Relaxed structures from a DFT study of Se on In's site in free-standing monolayer InSe

They can include metastable forms and reference structures, such as a clean host or a free molecule. Learned potentials proposed many of the starting structures, and made any amorphous part.

A slab (In71Se73, charge -1), relaxed in r2SCAN+rVV10:
144
Lattice="24.0428 0 0 -12.0214 20.8217 0 0 0 21" pbc="T T F"
Se -9.829 19.552 7.378
Se -7.955 16.127 7.583
Se 11.937 16.16 7.629
Se -5.953 19.667 7.609
Se 8.008 2.319 7.709
Se 12.041 2.312 7.728
Se 5.995 5.781 7.72
Se 10.019 5.776 7.712
Se 14.043 5.767 7.733
Se 3.991 9.242 7.728
Se 8.002 9.237 7.704
Se 12.023 9.232 7.696
Se 16.044 9.224 7.72
Se -5.991 12.684 7.686
Se -1.989 12.698 7.721
Se 2.004 12.712 7.734
Se 5.995 12.715 7.703
Se 9.996 12.696 7.676
Se 14.026 12.697 7.667
Se -3.975 16.176 7.668
Se 0.022 16.191 7.717
Se 4.024 16.202 7.743
Se 9.968 19.599 7.725
Se -1.974 19.669 7.706
Se 2.042 19.668 7.743
Se 16.071 2.309 7.775
Se -0.005 2.35 7.824
Se 3.934 2.363 7.776
Se 1.982 5.749 7.825
Se 18.06 5.749 7.78
Se -3.988 9.214 7.751
Se -0.004 9.213 7.778
Se 8.01 16.193 7.754
Se 6.08 19.683 7.827
Se 20.107 2.295 7.911
Se -1.98 5.694 7.914
In -11.863 20.661 8.552
In 14.032 17.289 8.745
In 12.009 13.859 8.928
In 16.039 13.854 8.929
In -6 17.356 8.886
In -7.997 20.795 8.873
In 5.996 3.469 8.998
In 10.02 3.462 8.987
In 14.048 3.457 9.019
In 3.998 6.934 9.027
In 8.004 6.926 8.986
In 12.028 6.925 8.986
In 16.048 6.917 9.019
In -5.996 10.386 8.995
In -2 10.394 9.029
In 1.999 10.399 9.022
In 6 10.404 8.983
In 10.012 10.394 8.965
In 14.029 10.392 8.964
In -4.001 13.869 8.961
In 0.003 13.877 8.998
In 4.01 13.88 9.002
In 8.005 13.862 8.981
In -1.992 17.349 8.969
In 2.018 17.351 9.012
In -3.999 20.816 8.962
In 0.026 20.818 9
In 18.062 3.452 9.099
In 0.013 6.926 9.13
In 20.045 6.919 9.079
In 6.021 17.349 9.059
In 10.015 17.315 9.089
In 4.041 20.817 9.055
In 1.973 3.465 9.226
In 8.074 20.807 9.207
In -1.968 3.408 9.305
Se 0.57 0.411 11.035
In 13.928 17.326 11.513
In 4.007 0.005 11.65
In 10.015 10.404 11.749
In 14.022 10.411 11.748
In -4.025 13.896 11.744
In 11.998 13.881 11.712
In 15.993 13.922 11.714
In -6.031 17.379 11.672
In 7.986 0.004 11.751
In 12.017 -0.001 11.784
In 5.98 3.471 11.78
In 10.012 3.465 11.771
In 14.037 3.462 11.804
In 8.006 6.93 11.77
In 12.023 6.934 11.77
In 16.037 6.933 11.804
In 4.003 6.968 11.808
In -6.028 10.44 11.78
In -2.015 10.425 11.814
In 1.999 10.42 11.809
In 6.009 10.422 11.765
In -0.012 13.892 11.782
In 4.005 13.888 11.788
In 8.003 13.882 11.761
In -2.021 17.359 11.753
In 1.999 17.356 11.798
In 6.017 17.356 11.845
In 4.023 20.815 11.837
In 18.071 3.454 11.882
In -4.017 6.97 11.857
In 0.008 6.95 11.916
In 9.995 17.486 11.886
In 1.846 3.456 12.026
In 8.173 20.752 12.005
In -1.86 3.407 12.117
Se -10.316 19.797 12.554
Se -8.101 16.298 12.903
Se 4.011 2.248 13.023
Se 8.005 2.308 13.035
Se 10.017 5.781 13.043
Se 8.017 9.252 13.031
Se 12.021 9.257 13.029
Se 16.014 9.27 13.047
Se 10.023 12.716 13.016
Se 14.014 12.74 12.992
Se -6.055 12.783 13.016
Se -4.058 16.219 12.993
Se -0.031 16.208 13.05
Se 12.061 16.19 12.963
Se -6.051 19.653 13
Se -2.034 19.668 13.03
Se 12.01 2.312 13.057
Se 16.014 2.313 13.108
Se 6.017 5.781 13.061
Se 14.015 5.787 13.064
Se 18.014 5.8 13.119
Se -4.043 9.319 13.093
Se -0.008 9.317 13.114
Se 4.026 9.294 13.071
Se 1.992 12.747 13.062
Se 6.01 12.721 13.05
Se -2.034 12.763 13.052
Se 8.009 16.144 13.066
Se 3.984 16.186 13.079
Se 1.978 19.664 13.076
Se 5.986 19.654 13.117
Se 20.021 2.3 13.195
Se -2.045 5.874 13.162
Se 2.064 5.885 13.164
Se 10.031 19.596 13.288
Se 0.036 2.628 13.622

A slab (In71Se73, charge -2, net moment 1 μB), relaxed in r2SCAN+rVV10:
144
Lattice="24.0428 0 0 -12.0214 20.8217 0 0 0 21" pbc="T T F"
Se -9.89 19.57 7.409
Se -0.015 2.439 7.532
Se 7.993 2.312 7.64
Se 5.993 5.773 7.636
Se 10.012 5.775 7.637
Se 8.005 9.246 7.638
Se 12.018 9.242 7.632
Se 16.034 9.236 7.648
Se 4 9.257 7.645
Se -6.006 12.71 7.632
Se 6.012 12.735 7.644
Se 10.011 12.719 7.633
Se 14.018 12.716 7.628
Se -8.006 16.173 7.624
Se -3.996 16.188 7.63
Se 9.981 19.63 7.631
Se -5.997 19.663 7.614
Se -1.993 19.668 7.644
Se 3.929 2.317 7.731
Se 12.029 2.311 7.654
Se 16.062 2.311 7.687
Se 1.99 5.774 7.717
Se 14.032 5.771 7.651
Se 18.047 5.755 7.678
Se -3.998 9.236 7.657
Se -0.004 9.238 7.674
Se -1.998 12.714 7.654
Se 2.01 12.726 7.662
Se 0.016 16.199 7.655
Se 4.032 16.211 7.676
Se 8.046 16.223 7.735
Se 11.983 16.207 7.684
Se 2.033 19.67 7.668
Se 20.103 2.289 7.83
Se -1.995 5.726 7.794
Se 6.079 19.689 7.767
In 0.118 0 8.552
In 5.972 3.459 8.929
In 10.002 3.457 8.912
In 14.043 3.457 8.935
In 3.998 6.938 8.941
In 7.993 6.924 8.908
In 12.019 6.928 8.91
In 16.044 6.92 8.931
In -6.001 10.4 8.918
In -2.001 10.398 8.941
In 2 10.403 8.936
In 6.001 10.416 8.912
In 10.012 10.409 8.905
In 14.024 10.406 8.905
In -4.009 13.878 8.91
In 0.003 13.882 8.927
In 4.017 13.89 8.935
In 8.02 13.883 8.937
In 12.015 13.884 8.916
In 16.027 13.873 8.904
In -10.014 17.376 8.892
In -6.013 17.357 8.896
In -2.003 17.352 8.914
In 2.021 17.355 8.942
In -8.058 20.771 8.916
In -4.021 20.815 8.914
In 0.013 20.814 8.926
In 16.057 0 8.976
In 18.065 3.456 9.002
In 0.009 6.937 9.015
In 20.037 6.929 8.974
In 6.029 17.36 9.004
In -1.904 3.401 9.143
In 1.908 3.449 9.073
In 10.042 17.403 9.072
In 8.11 20.796 9.129
Se 0.407 0.437 11.007
In 5.949 3.454 11.708
In 9.992 3.457 11.697
In 14.032 3.459 11.719
In 3.982 6.941 11.721
In 7.99 6.922 11.692
In 12.013 6.93 11.693
In 16.035 6.926 11.716
In -4.017 6.96 11.749
In -6.017 10.425 11.701
In -2.007 10.408 11.728
In 1.997 10.408 11.723
In 6 10.416 11.695
In 10.01 10.408 11.689
In 14.019 10.411 11.688
In -4.02 13.888 11.695
In -0.006 13.887 11.71
In 4.011 13.889 11.721
In 8.01 13.884 11.716
In 12.006 13.892 11.696
In 16.01 13.898 11.685
In -10.057 17.432 11.682
In -6.031 17.368 11.683
In -2.018 17.356 11.699
In 2.007 17.355 11.728
In -8.154 20.763 11.695
In -4.053 20.814 11.698
In -0.011 20.814 11.709
In 18.068 3.453 11.781
In 0.013 6.925 11.8
In 6.027 17.361 11.788
In 4.019 20.815 11.756
In 1.777 3.311 11.867
In 10.033 17.529 11.876
In 8.201 20.738 11.93
In -1.833 3.368 11.963
Se 3.978 2.264 12.95
Se -8.036 16.206 12.931
Se 7.991 2.311 12.968
Se 12.004 2.313 12.974
Se 16.012 2.318 13.022
Se -2.048 5.85 13.024
Se 2.045 5.811 13.013
Se 6.007 5.776 12.981
Se 10.008 5.778 12.964
Se 14.011 5.784 12.979
Se 18.014 5.797 13.024
Se 8.009 9.243 12.957
Se 12.016 9.245 12.961
Se -4.032 9.298 13.005
Se -0.004 9.292 13.019
Se 4.017 9.275 12.987
Se 16.019 9.257 12.967
Se -6.029 12.741 12.967
Se -2.017 12.741 12.978
Se 1.996 12.734 12.983
Se 6.005 12.712 12.987
Se 10.018 12.703 12.976
Se 14.019 12.716 12.96
Se 8.014 16.148 13.007
Se -4.022 16.199 12.962
Se -0.016 16.201 12.981
Se 3.986 16.184 13.015
Se 12.048 16.172 12.968
Se -10.116 19.664 12.974
Se -6.037 19.66 12.959
Se -2.027 19.669 12.968
Se 1.976 19.666 13.002
Se 5.979 19.668 13.038
Se 20.032 2.311 13.071
Se 9.944 19.579 13.357
Se -0.003 2.695 13.591

A slab (In71Se73, charge -2, net moment 1 μB), relaxed in r2SCAN+rVV10:
144
Lattice="24.0428 0 0 -12.0214 20.8217 0 0 0 21" pbc="T T F"
Se -9.872 19.602 7.411
Se 9.9 19.614 7.534
Se 8.018 2.324 7.632
Se 0.012 2.363 7.635
Se 6.012 5.792 7.636
Se 10.027 5.793 7.636
Se 3.998 9.247 7.647
Se 8.017 9.266 7.641
Se 12.027 9.263 7.64
Se -6.008 12.714 7.648
Se 6.004 12.729 7.647
Se 10.018 12.745 7.638
Se 14.016 12.743 7.643
Se -8.005 16.184 7.618
Se -3.996 16.189 7.634
Se -5.988 19.669 7.628
Se -1.989 19.668 7.636
Se 3.976 2.341 7.689
Se 12.04 2.318 7.651
Se 16.06 2.315 7.681
Se 1.995 5.741 7.739
Se 14.039 5.785 7.655
Se 18.051 5.756 7.69
Se -3.996 9.226 7.672
Se -0.001 9.224 7.68
Se 16.035 9.249 7.658
Se -2 12.708 7.659
Se 2.005 12.718 7.665
Se 0.011 16.194 7.658
Se 4.019 16.206 7.678
Se 8.016 16.211 7.718
Se 11.98 16.26 7.732
Se 2.022 19.666 7.66
Se 20.091 2.268 7.832
Se -1.99 5.713 7.771
Se 6.064 19.686 7.797
In 12.077 20.719 8.551
In 8.02 0.005 8.908
In 6.005 3.475 8.92
In 10.022 3.474 8.909
In 14.05 3.468 8.934
In 4.008 6.934 8.941
In 8.013 6.947 8.909
In 12.03 6.949 8.914
In 16.049 6.932 8.938
In -5.998 10.404 8.929
In -1.998 10.394 8.946
In 2 10.398 8.939
In 6.001 10.416 8.915
In 10.022 10.438 8.911
In 14.028 10.431 8.915
In -8.015 13.897 8.917
In -4.007 13.88 8.918
In 0 13.878 8.931
In 4.012 13.888 8.939
In 8.011 13.89 8.943
In 12.012 13.92 8.931
In -9.996 17.414 8.918
In -6.017 17.351 8.9
In -2.002 17.355 8.915
In 2.016 17.356 8.945
In -8.035 20.807 8.896
In 0.013 20.819 8.921
In 16.037 0.005 8.976
In 18.061 3.449 9.004
In -3.993 6.915 8.98
In 0.002 6.92 9.008
In 6.019 17.345 9.017
In -1.934 3.4 9.133
In 1.97 3.423 9.078
In 9.988 17.443 9.074
In 8.123 20.77 9.145
Se 11.852 20.259 11.008
In 7.991 0.008 11.689
In 12.006 -0.001 11.705
In 5.994 3.479 11.701
In 10.015 3.476 11.692
In 14.041 3.472 11.719
In 4.003 6.944 11.719
In 8.013 6.949 11.692
In 16.042 6.94 11.723
In 12.027 6.953 11.697
In -6.01 10.424 11.712
In -2.005 10.406 11.732
In 1.999 10.405 11.725
In 6.001 10.418 11.698
In 10.023 10.442 11.695
In 14.024 10.44 11.7
In -8.03 13.925 11.702
In -4.018 13.891 11.703
In -0.008 13.883 11.714
In 4.007 13.888 11.726
In 8.001 13.903 11.723
In 12.005 13.943 11.71
In -6.035 17.361 11.687
In -2.016 17.36 11.699
In 2.004 17.356 11.731
In -10.037 17.504 11.697
In -8.102 20.815 11.686
In 16.005 -0.002 11.751
In 18.067 3.447 11.784
In -3.996 6.933 11.76
In 0 6.922 11.792
In 6.032 17.348 11.803
In -1.837 3.349 11.934
In 1.858 3.37 11.882
In 10.045 17.629 11.867
In 8.186 20.725 11.964
Se -6.031 19.678 12.935
Se 4.041 2.302 12.973
Se 8.019 2.323 12.964
Se 12.015 2.321 12.971
Se 16.009 2.323 13.027
Se -2.022 5.809 13.041
Se 2.045 5.809 13.011
Se 6.029 5.795 12.98
Se 10.023 5.793 12.964
Se 14.017 5.796 12.983
Se 18.02 5.795 13.025
Se -4.022 9.277 13.006
Se -0.001 9.278 13.019
Se 4.015 9.266 12.991
Se 8.021 9.265 12.959
Se 12.022 9.266 12.967
Se 16.02 9.269 12.977
Se -6.025 12.742 12.972
Se -2.018 12.735 12.985
Se 1.992 12.726 12.987
Se 5.998 12.706 12.989
Se 10.023 12.733 12.983
Se 14.016 12.747 12.97
Se 8.013 16.146 13.014
Se -8.024 16.221 12.962
Se -4.018 16.206 12.966
Se -0.021 16.198 12.982
Se 3.974 16.18 13.021
Se 12.051 16.245 12.951
Se -2.027 19.673 12.971
Se 1.953 19.665 13.008
Se 5.93 19.671 13.027
Se -10.063 19.751 12.978
Se 20.037 2.317 13.074
Se 0.038 2.428 13.368
Se 9.69 19.479 13.589

A slab (In71Se73, charge +2, net moment 1 μB), relaxed in HSE06:
144
Lattice="24.2335 0 0 -12.1167 20.9868 0 0 0 21" pbc="T T F"
Se 12.206 16.158 7.468
Se -9.842 19.742 7.532
Se 10.241 19.695 7.496
Se -7.944 16.234 7.667
Se 7.949 16.245 7.66
Se -5.939 19.815 7.737
Se 4.051 2.38 7.839
Se -6.004 12.754 7.831
Se 6.02 12.782 7.828
Se 10.085 12.781 7.778
Se 14.185 12.751 7.779
Se -3.972 16.289 7.822
Se 8.112 2.341 7.864
Se 12.151 2.334 7.916
Se 0.006 2.389 7.949
Se 2.018 5.827 7.913
Se 6.064 5.841 7.877
Se 10.115 5.827 7.885
Se 14.162 5.808 7.933
Se -4.017 9.258 7.932
Se -0.004 9.278 7.926
Se 4.027 9.308 7.885
Se 8.073 9.31 7.852
Se 12.133 9.298 7.854
Se 16.19 9.269 7.895
Se -1.995 12.779 7.879
Se 2.006 12.791 7.878
Se 0.028 16.308 7.884
Se 4.018 16.306 7.886
Se -1.953 19.815 7.867
Se 16.187 2.318 8.007
Se -2.011 5.752 8.02
Se 18.21 5.75 8.01
Se 2.081 19.826 7.955
Se 6.076 19.806 7.993
Se 20.224 2.26 8.134
In 10.156 17.272 8.626
In -11.907 20.866 8.564
In 14.195 17.371 8.732
In 8.298 20.776 8.879
In 4.174 0.006 8.974
In -8.032 13.944 9.018
In 8.059 13.943 9.014
In 12.149 13.934 8.957
In -6.004 17.483 8.999
In 8.133 -0.001 9.093
In 6.097 3.512 9.115
In 10.113 3.507 9.146
In 8.089 6.994 9.132
In -6.037 10.459 9.149
In 6.057 10.466 9.117
In 10.102 10.465 9.084
In 14.155 10.454 9.104
In 4.023 13.949 9.116
In -4.016 13.963 9.099
In 0.002 13.97 9.14
In 6.055 17.407 9.116
In -1.995 17.479 9.12
In 12.136 0.006 9.165
In 2.097 3.524 9.203
In 14.125 3.505 9.213
In -4.022 6.971 9.245
In 0.026 6.976 9.217
In 4.05 6.992 9.156
In 12.122 6.992 9.15
In 16.166 6.975 9.199
In -2.01 10.468 9.171
In 2.017 10.469 9.154
In 2.014 17.469 9.169
In 16.152 0.011 9.263
In -1.991 3.476 9.332
In 18.146 3.472 9.32
Se 0.802 0.433 11.132
Se 9.394 20.184 11.226
In 9.973 17.319 11.395
In 14.076 17.424 11.51
In 4.201 0.042 11.764
In -8.095 14.028 11.819
In 8.063 13.986 11.825
In 12.088 14.056 11.768
In -6.066 17.512 11.802
In 8.09 0.007 11.899
In 6.086 3.522 11.918
In 10.089 3.52 11.948
In 8.085 7.014 11.934
In -6.074 10.523 11.95
In 6.069 10.502 11.918
In 10.097 10.509 11.885
In 14.113 10.538 11.904
In -4.052 13.995 11.897
In -0.016 13.984 11.941
In 4.02 13.968 11.917
In 6.019 17.448 11.918
In -2.041 17.486 11.921
In 12.063 0.015 11.964
In 14.08 3.536 12.017
In 2.067 3.567 12
In -4.044 7.027 12.043
In 0.026 7.012 12.022
In 4.058 7.02 11.961
In 12.101 7.027 11.953
In 16.118 7.052 12
In -2.025 10.503 11.971
In 2.019 10.494 11.956
In 1.979 17.473 11.967
In 16.006 0.045 12.06
In -1.972 3.522 12.116
In 18.059 3.591 12.115
Se -10.238 19.913 12.596
In 19.819 0.157 12.828
Se 12.012 16.519 12.875
Se -8.202 16.436 12.97
Se 8.163 16.399 13.035
Se 4.073 2.284 13.143
Se -6.112 12.89 13.146
Se 6.087 12.862 13.148
Se 10.11 12.895 13.071
Se 14.086 12.931 13.075
Se -4.102 16.338 13.126
Se -6.051 19.798 13.136
Se 0.059 2.31 13.241
Se 8.075 2.324 13.177
Se 12.078 2.335 13.24
Se 6.076 5.834 13.196
Se 10.092 5.849 13.204
Se 14.107 5.87 13.25
Se -4.06 9.375 13.246
Se 0 9.353 13.24
Se 4.061 9.357 13.203
Se 8.095 9.36 13.172
Se 12.106 9.379 13.175
Se 16.118 9.401 13.21
Se -2.048 12.847 13.196
Se 2.015 12.832 13.2
Se -0.038 16.314 13.205
Se 4.029 16.302 13.194
Se -2.056 19.81 13.195
Se 16.084 2.349 13.34
Se -2.011 5.862 13.312
Se 2.059 5.875 13.28
Se 18.135 5.912 13.316
Se 1.927 19.797 13.261
Se 20.141 2.553 13.532
Se 5.772 19.673 13.469

A slab (In71Se73, charge +2, net moment 1 μB), relaxed in HSE06:
144
Lattice="24.2335 0 0 -12.1167 20.9868 0 0 0 21" pbc="T T F"
Se 4.052 2.376 7.843
Se 20.18 2.376 7.846
Se 12.115 16.254 7.79
Se -9.954 19.716 7.763
Se 9.952 19.716 7.766
Se 8.085 2.331 7.908
Se 12.116 2.326 7.916
Se 16.147 2.331 7.909
Se -0.002 2.477 7.887
Se -2.019 5.845 7.907
Se 2.017 5.845 7.906
Se 6.059 5.838 7.902
Se 10.096 5.82 7.909
Se 14.136 5.82 7.909
Se 18.173 5.838 7.904
Se -4.036 9.334 7.901
Se -0.001 9.336 7.905
Se 4.034 9.334 7.901
Se 8.07 9.315 7.896
Se 12.116 9.307 7.896
Se 16.162 9.315 7.897
Se -6.048 12.814 7.892
Se -2.017 12.831 7.902
Se 2.015 12.831 7.902
Se 6.046 12.814 7.892
Se 10.084 12.791 7.875
Se 14.148 12.792 7.876
Se -8.057 16.289 7.851
Se -4.032 16.323 7.889
Se -0.001 16.329 7.903
Se 4.031 16.323 7.89
Se 8.056 16.29 7.853
Se -6.041 19.818 7.878
Se -2.017 19.825 7.915
Se 2.015 19.825 7.916
Se 6.038 19.818 7.878
In 12.116 20.958 8.155
In 4.102 0.064 9.068
In 20.128 0.065 9.07
In 10.095 10.46 9.149
In 14.137 10.46 9.149
In 12.116 13.918 9.112
In 8.068 13.953 9.135
In 16.164 13.953 9.135
In 10.11 17.36 9.069
In 14.122 17.361 9.065
In -6.049 17.472 9.126
In 6.048 17.473 9.127
In 8.095 0.006 9.164
In 12.115 0.004 9.18
In 16.137 0.006 9.164
In 6.091 3.521 9.153
In 10.108 3.5 9.173
In 14.124 3.5 9.173
In 18.14 3.521 9.155
In 2.118 3.556 9.182
In 22.114 3.557 9.185
In -4.053 7.019 9.16
In -0.001 7.023 9.167
In 4.051 7.019 9.159
In 8.087 6.995 9.164
In 12.116 6.983 9.165
In 16.145 6.995 9.164
In -2.02 10.505 9.162
In 2.019 10.505 9.162
In 6.059 10.486 9.158
In 18.173 10.486 9.158
In -4.035 13.989 9.153
In -0.001 13.997 9.161
In 4.034 13.989 9.153
In -2.016 17.487 9.161
In 2.015 17.487 9.162
Se 12.116 20.655 11.75
In 4.071 0.101 11.858
In 20.159 0.101 11.86
In 12.116 13.915 11.919
In 8.079 13.963 11.939
In 16.153 13.963 11.939
In 10.119 17.343 11.857
In 14.115 17.343 11.853
In -6.067 17.481 11.922
In 6.066 17.482 11.923
In 8.063 0.008 11.968
In 12.116 0.002 11.983
In 16.169 0.008 11.969
In 6.072 3.518 11.961
In 10.102 3.496 11.975
In 14.129 3.496 11.976
In 18.16 3.518 11.963
In -2.041 3.556 11.978
In 2.04 3.556 11.976
In -4.053 7.023 11.962
In -0.001 7.037 11.966
In 4.052 7.023 11.961
In 8.085 6.994 11.966
In 12.116 6.983 11.967
In 16.147 6.994 11.966
In -2.024 10.514 11.963
In 2.022 10.514 11.963
In 6.064 10.495 11.96
In 10.095 10.461 11.951
In 14.137 10.461 11.951
In 18.168 10.494 11.96
In -4.043 14 11.954
In -0.001 14.004 11.962
In 4.042 14 11.954
In -2.023 17.492 11.961
In 2.022 17.492 11.962
Se -10.298 19.83 13.008
Se 10.295 19.832 13.01
Se 4.025 2.332 13.218
Se 8.062 2.331 13.223
Se 12.116 2.329 13.237
Se 16.169 2.331 13.224
Se 20.207 2.333 13.22
Se 0 2.383 13.189
Se 6.052 5.831 13.219
Se 10.094 5.824 13.227
Se 14.138 5.824 13.228
Se 18.18 5.831 13.22
Se -2.019 5.86 13.226
Se 2.018 5.859 13.224
Se -4.041 9.342 13.22
Se 4.04 9.342 13.22
Se 8.075 9.323 13.219
Se 12.116 9.318 13.216
Se 16.157 9.324 13.22
Se -0.001 9.352 13.224
Se -6.067 12.836 13.209
Se -2.026 12.845 13.216
Se 2.025 12.845 13.216
Se 6.066 12.836 13.209
Se 10.097 12.809 13.196
Se 14.135 12.809 13.195
Se -8.106 16.337 13.182
Se -4.067 16.343 13.205
Se -0.001 16.337 13.219
Se 4.066 16.342 13.206
Se 8.105 16.336 13.183
Se 12.117 16.276 13.176
Se -6.162 19.826 13.174
Se -2.046 19.823 13.222
Se 2.043 19.823 13.222
Se 6.159 19.826 13.176

A slab (In71Se73, charge +1, net moment 2 μB), relaxed in HSE06:
144
Lattice="24.2335 0 0 -12.1167 20.9868 0 0 0 21" pbc="T T F"
Se 4.047 2.389 7.798
Se -8.035 16.269 7.771
Se -4.015 16.308 7.837
Se 12.07 16.282 7.791
Se -9.97 19.746 7.759
Se -5.993 19.81 7.773
Se 8.094 2.338 7.853
Se 12.131 2.33 7.871
Se 16.167 2.327 7.895
Se 20.202 2.328 7.909
Se 0.012 2.363 7.945
Se -2.01 5.806 7.911
Se 2.018 5.835 7.883
Se 6.064 5.847 7.86
Se 10.105 5.831 7.865
Se 14.145 5.823 7.878
Se 18.183 5.82 7.894
Se -4.03 9.31 7.882
Se 0.001 9.318 7.885
Se 4.037 9.331 7.871
Se 8.076 9.326 7.864
Se 12.118 9.318 7.865
Se 16.163 9.313 7.871
Se -6.043 12.798 7.853
Se -2.009 12.813 7.866
Se 2.022 12.822 7.875
Se 6.052 12.822 7.87
Se 10.083 12.809 7.858
Se 14.138 12.806 7.851
Se 0.014 16.318 7.866
Se 4.046 16.324 7.885
Se 8.068 16.317 7.878
Se -1.99 19.819 7.853
Se 2.037 19.819 7.882
Se 6.079 19.822 7.906
Se 10.073 19.79 7.942
In -12.004 20.916 8.803
In 4.143 0.044 8.978
In 14.148 17.372 8.971
In -6.043 17.479 9.046
In 8.111 0 9.09
In 12.133 0.002 9.128
In 6.082 3.516 9.096
In 10.114 3.503 9.119
In 14.14 3.497 9.139
In -4.038 6.991 9.15
In 4.049 7.008 9.125
In 8.09 7 9.121
In 12.123 6.99 9.126
In 16.157 6.99 9.139
In -2.017 10.49 9.135
In 2.02 10.494 9.134
In 6.06 10.49 9.126
In 10.098 10.478 9.12
In 14.139 10.474 9.118
In 18.181 10.476 9.128
In -4.03 13.98 9.106
In 0.003 13.988 9.126
In 4.037 13.987 9.133
In 8.07 13.973 9.124
In 12.111 13.958 9.094
In 16.171 13.96 9.089
In 10.098 17.411 9.148
In -2.006 17.485 9.106
In 2.022 17.486 9.135
In 16.158 -0.002 9.15
In 20.161 0.028 9.196
In 2.081 3.53 9.156
In 18.167 3.501 9.161
In 22.174 3.507 9.202
In 0.004 7 9.152
In 6.055 17.481 9.151
Se -11.947 20.924 11.558
In 14.092 17.336 11.748
In 4.148 0.107 11.756
In -6.07 17.495 11.845
In 8.08 0.005 11.895
In 12.11 0.003 11.928
In 2.036 3.542 11.948
In 6.073 3.52 11.901
In 10.105 3.502 11.919
In 14.133 3.499 11.939
In 4.049 7.014 11.926
In 8.088 6.999 11.921
In 12.12 6.993 11.927
In 16.152 6.996 11.939
In -2.026 10.503 11.935
In 2.017 10.5 11.934
In 6.059 10.492 11.926
In 10.098 10.481 11.92
In 14.136 10.483 11.918
In 18.168 10.497 11.928
In -4.046 13.996 11.905
In -0.008 13.994 11.925
In 4.031 13.988 11.933
In 8.066 13.974 11.925
In 12.103 13.965 11.899
In 16.15 13.987 11.894
In -2.027 17.491 11.906
In 2.007 17.488 11.934
In 6.043 17.48 11.95
In 10.067 17.452 11.94
In 16.14 0 11.951
In 20.159 0.008 11.989
In 18.166 3.502 11.963
In 22.186 3.524 11.995
In 0.001 7.013 11.952
In 20.184 7.008 11.951
Se -10.212 19.883 12.754
Se -4.076 16.343 13.137
Se -8.113 16.37 13.11
Se -6.112 19.826 13.114
Se 4.051 2.322 13.157
Se 8.071 2.328 13.155
Se 12.109 2.33 13.186
Se 16.147 2.33 13.205
Se 20.183 2.335 13.241
Se 0.016 2.391 13.212
Se 6.063 5.831 13.173
Se 10.098 5.827 13.179
Se 14.134 5.83 13.191
Se 18.171 5.837 13.206
Se -2.021 5.855 13.221
Se 2.032 5.856 13.205
Se -4.047 9.343 13.194
Se -0.004 9.343 13.196
Se 4.04 9.335 13.186
Se 8.079 9.326 13.18
Se 12.118 9.327 13.179
Se 16.152 9.333 13.185
Se -6.073 12.846 13.164
Se -2.036 12.84 13.178
Se 2.009 12.83 13.186
Se 6.053 12.82 13.185
Se 10.097 12.819 13.171
Se 14.135 12.832 13.153
Se -0.022 16.328 13.178
Se 4.024 16.318 13.194
Se 8.063 16.3 13.201
Se 12.129 16.315 13.153
Se -2.043 19.821 13.165
Se 2.002 19.818 13.193
Se 6.038 19.807 13.22
Se 10.066 19.782 13.193
